Relaxed structures: GaP/GaAs on GaAs0.5P0.5(110)

Each layer is strained to the substrate's lattice, and an alloy is one quasirandom cell.

Bulk GaAs, strained in its (110) plane (GaAs), relaxed in r2SCAN+rVV10:
{"group": "Imm2", "cell": {"a": 3.919, "b": 4.04, "c": 5.543}, "sites": [["As", "2a", 0, 0, 0.2477], ["Ga", "2b", 0, 0.5, 0.0023]]}

A superlattice of the two layers (8 As, 16 Ga and 8 P atoms), relaxed in r2SCAN:
32
Lattice="3.9195 0 0 0 5.543 0 0 0 31.3853" pbc="T T T"
P 1.96 4.157 0.955
Ga 0 5.501 0.976
Ga 1.96 2.742 2.849
P 0 1.383 2.859
P 1.96 4.154 4.751
Ga 0 5.52 4.759
P 0 1.385 6.662
Ga 1.96 2.751 6.656
P 1.96 4.156 8.56
Ga 0 5.523 8.565
P 0 1.382 10.472
Ga 1.96 2.749 10.463
P 1.96 4.153 12.366
Ga 0 5.514 12.375
P 0 1.385 14.271
Ga 1.96 2.73 14.251
Ga 0 0.043 16.21
As 1.96 4.157 16.233
As 0 1.387 18.247
Ga 1.96 2.803 18.258
Ga 0 0.025 20.27
As 1.96 4.157 20.28
As 0 1.383 22.293
Ga 1.96 2.794 22.298
Ga 0 0.023 24.314
As 1.96 4.155 24.319
As 0 1.386 26.332
Ga 1.96 2.797 26.342
Ga 0 0.032 28.354
As 1.96 4.158 28.366
As 0 1.386 30.38
Ga 1.96 2.815 30.404
